Relaxed point defects in Ta2BC (Cmcm)

Each is one defect in a periodic cell, named by the atoms that it adds and removes. Nearby atoms may have rearranged, and its site needn't be the most stable one. Unless it was free, the lattice is the bulk crystal's, which may come from another functional.

Cu in place of one Ta atom (B18C18CuTa35), relaxed in r2SCAN:
72
Lattice="0 0 9.4001 4.8155 -8.9999 0 19.262 -17.9998 0" pbc="T T T"
C 20.872 -23.594 0.783
Ta 20.882 -21.457 0.783
B 17.659 -18.412 0.783
Ta 15.991 -16.725 0.783
C 12.836 -14.594 0.783
Ta 12.827 -12.457 0.783
Ta 9.631 -12.318 0.783
B 9.631 -9.561 0.783
B 6.418 -9.412 0.783
Cu 4.816 -7.737 0.783
Ta 8.087 -7.725 0.783
C 4.816 -5.631 0.783
C 19.262 -21.391 2.343
Ta 19.262 -19.25 2.315
Ta 11.208 -14.567 2.32
C 11.237 -12.437 2.349
Ta 3.238 -5.567 2.32
C 3.21 -3.438 2.349
Ta 16.054 -19.286 2.357
B 14.447 -17.535 2.351
B 17.648 -17.498 2.364
Ta 14.447 -14.544 2.351
Ta 8.024 -10.286 2.357
B 6.43 -8.498 2.364
C 20.866 -23.571 3.911
Ta 20.87 -21.415 3.906
B 17.655 -18.507 3.917
Ta 16.065 -16.707 3.92
C 12.843 -14.571 3.911
Ta 9.631 -12.451 3.906
Ta 12.839 -12.416 3.906
B 6.423 -9.507 3.917
B 9.631 -9.471 3.915
Ta 4.816 -7.725 3.944
Ta 8.013 -7.707 3.92
C 4.816 -5.598 3.903
C 19.262 -21.418 5.483
Ta 16.042 -19.306 5.483
Ta 19.262 -19.302 5.483
B 14.447 -17.507 5.483
B 17.654 -17.53 5.483
Ta 11.243 -14.582 5.483
Ta 14.447 -14.549 5.483
C 11.234 -12.432 5.483
Ta 8.036 -10.306 5.483
B 6.424 -8.53 5.483
Ta 3.203 -5.582 5.483
C 3.212 -3.432 5.483
B 17.655 -18.507 7.049
Ta 16.065 -16.707 7.047
B 6.423 -9.507 7.049
Ta 4.816 -7.725 7.023
Ta 8.013 -7.707 7.047
C 20.866 -23.571 7.056
Ta 20.87 -21.415 7.061
C 12.843 -14.571 7.056
Ta 9.631 -12.451 7.061
Ta 12.839 -12.416 7.061
B 9.631 -9.471 7.052
C 4.816 -5.598 7.064
C 19.262 -21.391 8.624
Ta 16.054 -19.286 8.61
B 14.447 -17.535 8.616
B 17.648 -17.498 8.603
Ta 11.208 -14.567 8.647
Ta 14.447 -14.544 8.615
C 11.237 -12.437 8.618
Ta 8.024 -10.286 8.61
B 6.43 -8.498 8.603
Ta 3.238 -5.567 8.647
C 3.21 -3.438 8.618
Ta 19.262 -19.25 8.651

Cu in place of one B atom (B17C18CuTa36), relaxed in r2SCAN:
72
Lattice="0 0 9.4001 4.8155 -8.9999 0 19.262 -17.9998 0" pbc="T T T"
C 20.869 -23.588 0.785
Ta 20.862 -21.452 0.785
B 17.658 -18.492 0.785
Ta 16.082 -16.7 0.784
C 12.847 -14.589 0.785
Ta 9.634 -12.454 0.784
Ta 12.853 -12.452 0.785
Cu 9.635 -9.705 0.785
B 6.426 -9.493 0.785
Ta 4.819 -7.711 0.784
Ta 8.003 -7.7 0.784
C 4.819 -5.587 0.785
C 19.265 -21.434 2.346
C 11.244 -12.42 2.35
C 3.209 -3.42 2.35
Ta 19.265 -19.284 2.365
B 17.677 -17.493 2.36
B 14.45 -17.428 2.42
Ta 11.234 -14.574 2.354
Ta 14.45 -14.598 2.356
B 6.408 -8.494 2.36
Ta 3.22 -5.574 2.354
Ta 16.135 -19.303 2.454
Ta 7.949 -10.303 2.454
C 20.874 -23.582 3.924
Ta 20.848 -21.45 3.918
B 17.692 -18.453 3.936
Ta 16.069 -16.698 3.928
C 12.841 -14.582 3.924
Ta 12.868 -12.45 3.918
Ta 9.634 -12.42 3.904
B 6.392 -9.453 3.936
B 9.635 -9.472 3.935
Ta 4.819 -7.69 3.92
Ta 8.016 -7.698 3.928
C 4.819 -5.562 3.919
C 19.266 -21.416 5.485
Ta 16.069 -19.299 5.485
Ta 19.265 -19.284 5.485
B 14.45 -17.503 5.485
B 17.68 -17.499 5.485
Ta 14.45 -14.568 5.484
Ta 11.228 -14.534 5.484
C 11.244 -12.407 5.485
Ta 8.016 -10.299 5.485
B 6.405 -8.5 5.485
Ta 3.226 -5.534 5.484
C 3.209 -3.407 5.485
C 20.874 -23.582 7.046
B 17.692 -18.453 7.033
Ta 16.068 -16.698 7.042
C 12.841 -14.582 7.046
B 6.392 -9.453 7.033
B 9.635 -9.472 7.034
Ta 4.819 -7.69 7.049
Ta 8.016 -7.698 7.042
Ta 20.848 -21.451 7.052
Ta 12.868 -12.451 7.052
Ta 9.634 -12.42 7.066
C 4.819 -5.562 7.05
Ta 16.136 -19.303 8.515
B 14.45 -17.428 8.549
Ta 7.949 -10.303 8.515
C 19.265 -21.434 8.624
Ta 19.265 -19.284 8.605
B 17.677 -17.493 8.61
Ta 11.234 -14.575 8.615
Ta 14.45 -14.598 8.614
C 11.244 -12.42 8.619
B 6.408 -8.494 8.61
Ta 3.22 -5.574 8.615
C 3.209 -3.42 8.619

Cu in place of one C atom (B18C17CuTa36), relaxed in r2SCAN:
72
Lattice="0 0 9.4001 4.8155 -8.9999 0 19.262 -17.9998 0" pbc="T T T"
C 20.843 -23.556 0.783
Ta 20.877 -21.414 0.783
B 17.624 -18.568 0.783
Ta 16.079 -16.723 0.783
C 12.865 -14.556 0.783
Ta 12.832 -12.414 0.783
Ta 9.631 -12.161 0.783
B 6.453 -9.568 0.783
B 9.631 -9.539 0.783
Ta 4.816 -7.907 0.783
Ta 7.999 -7.723 0.783
Cu 4.816 -5.59 0.783
B 14.447 -17.496 2.348
Ta 14.447 -14.558 2.343
C 19.262 -21.437 2.351
Ta 16.041 -19.279 2.37
Ta 19.262 -19.316 2.363
B 17.653 -17.543 2.359
Ta 11.36 -14.571 2.437
C 11.251 -12.437 2.36
Ta 8.036 -10.279 2.37
B 6.425 -8.543 2.359
Ta 3.087 -5.571 2.437
C 3.196 -3.437 2.36
C 20.847 -23.553 3.936
Ta 20.856 -21.391 3.933
B 17.656 -18.505 3.926
Ta 16.057 -16.712 3.924
C 12.862 -14.553 3.936
Ta 9.631 -12.451 3.899
Ta 12.853 -12.391 3.933
B 6.421 -9.505 3.926
B 9.631 -9.454 3.924
Ta 4.816 -7.704 3.903
Ta 8.021 -7.712 3.924
C 4.816 -5.572 3.919
C 19.262 -21.425 5.483
Ta 16.04 -19.294 5.483
Ta 19.262 -19.29 5.483
B 14.447 -17.478 5.483
B 17.658 -17.527 5.483
Ta 14.447 -14.579 5.483
Ta 11.236 -14.545 5.483
C 11.229 -12.414 5.483
Ta 8.037 -10.294 5.483
B 6.42 -8.527 5.483
Ta 3.211 -5.545 5.483
C 3.218 -3.414 5.483
C 20.847 -23.553 7.031
Ta 20.856 -21.391 7.034
B 17.656 -18.505 7.041
Ta 16.057 -16.712 7.043
C 12.862 -14.553 7.031
Ta 12.853 -12.391 7.034
B 6.421 -9.505 7.041
B 9.631 -9.454 7.043
Ta 8.021 -7.712 7.043
C 4.816 -5.572 7.048
Ta 9.631 -12.451 7.067
Ta 4.816 -7.704 7.064
Ta 11.36 -14.571 8.53
Ta 3.087 -5.571 8.53
C 19.262 -21.437 8.616
Ta 16.041 -19.279 8.597
Ta 19.262 -19.316 8.604
B 14.447 -17.496 8.619
B 17.653 -17.543 8.608
Ta 14.447 -14.558 8.624
C 11.251 -12.437 8.607
Ta 8.036 -10.279 8.597
B 6.425 -8.543 8.608
C 3.196 -3.437 8.607
